Relaxed structures: Fm-3m Ir(100) on Pnnm CrB4(101)

4 cells of Ir(100) on 1 of CrB4(101), with [01-1] along [010]; the film is strained by +1.5% and +0.6% in the plane and −0.7% along its normal. The learned potential PET-MAD placed the film on the substrate, for up to three pairs of terminations. DFT then relaxed up to 6 Å on each side of the interface, with the rest of the substrate held and the rest of the film rigid, and the same atoms of each slab alone.

The interface (B40Cr10Ir28), relaxed in r2SCAN+rVV10:
78
Lattice="5.4516 0 0 0 5.4993 0 0 0 38.4" pbc="T T F"
B 4.511 2.125 7.314
B 3.671 4.875 7.317
B 0.681 2.382 7.481
B 2.052 5.134 7.483
Cr 0 0.33 7.794
Cr 2.732 3.079 7.792
B 3.453 0.982 7.997
B 4.728 3.733 7.996
B 1.755 1.247 8.162
B 0.976 3.998 8.163
B 4.465 0.709 9.564
B 3.715 3.457 9.562
B 0.707 1 9.733
B 2.022 3.751 9.735
Cr 2.728 1.657 10.147
Cr 5.451 4.406 10.148
B 4.739 2.298 10.528
B 3.438 5.049 10.528
B 0.983 2.567 10.678
B 1.743 5.315 10.677
B 3.708 2.036 11.998
B 4.47 4.786 11.998
B 2.009 2.287 12.15
B 0.717 5.036 12.15
Cr 2.726 0.194 12.547
Cr 0 2.944 12.547
B 4.734 0.851 12.944
B 3.443 3.601 12.944
B 0.982 1.102 13.096
B 1.744 3.852 13.096
B 3.706 0.573 14.433
B 4.471 3.322 14.433
B 2.004 0.82 14.586
B 0.721 3.569 14.586
Cr 0.001 1.478 14.96
Cr 2.724 4.228 14.96
B 3.45 2.142 15.372
B 4.727 4.892 15.372
B 1.741 2.402 15.54
B 0.984 5.152 15.54
B 4.457 1.852 16.89
B 3.719 4.601 16.89
B 0.72 2.14 17.04
B 2.005 4.89 17.04
Cr 5.441 0.006 17.369
Cr 2.736 2.756 17.37
B 3.386 0.649 17.725
B 4.79 3.399 17.725
B 1.68 0.969 17.991
B 1.045 3.719 17.992
Ir 0.023 1.061 19.807
Ir 2.805 1.073 19.755
Ir 2.7 3.811 19.807
Ir 5.369 3.823 19.755
Ir 1.361 2.483 21.643
Ir 1.361 5.233 21.643
Ir 4.087 2.477 21.655
Ir 4.087 5.227 21.655
Ir 2.715 1.107 23.563
Ir 5.445 1.112 23.553
Ir 0.007 3.857 23.564
Ir 2.729 3.861 23.553
Ir 1.361 2.478 25.459
Ir 4.087 2.478 25.459
Ir 1.361 5.228 25.459
Ir 4.087 5.228 25.459
Ir 2.724 1.102 27.377
Ir 5.45 1.102 27.377
Ir 2.724 3.852 27.377
Ir 5.45 3.852 27.377
Ir 1.363 2.475 29.292
Ir 4.089 2.475 29.292
Ir 1.363 5.224 29.292
Ir 4.089 5.224 29.292
Ir 0.003 1.098 31.095
Ir 2.729 1.098 31.095
Ir 0.003 3.848 31.095
Ir 2.729 3.848 31.095

The strained slab of Fm-3m Ir(100) alone (Ir28), relaxed in r2SCAN+rVV10:
28
Lattice="5.4516 0 0 0 5.4993 0 0 0 25.6" pbc="T T F"
Ir 2.72 1.139 7.19
Ir 5.446 1.139 7.19
Ir 2.72 3.888 7.19
Ir 5.446 3.888 7.19
Ir 1.357 2.513 8.979
Ir 4.083 2.513 8.979
Ir 1.357 5.263 8.979
Ir 4.083 5.263 8.979
Ir 2.72 1.138 10.902
Ir 5.446 1.138 10.902
Ir 2.72 3.888 10.902
Ir 5.446 3.888 10.902
Ir 1.357 2.514 12.799
Ir 4.083 2.514 12.799
Ir 1.357 5.263 12.799
Ir 4.083 5.263 12.799
Ir 2.721 1.138 14.717
Ir 5.447 1.138 14.717
Ir 2.721 3.887 14.717
Ir 5.447 3.887 14.717
Ir 1.359 2.51 16.633
Ir 4.085 2.51 16.633
Ir 1.359 5.26 16.633
Ir 4.085 5.26 16.633
Ir 2.725 1.133 18.435
Ir 5.451 1.133 18.435
Ir 2.725 3.883 18.435
Ir 5.451 3.883 18.435
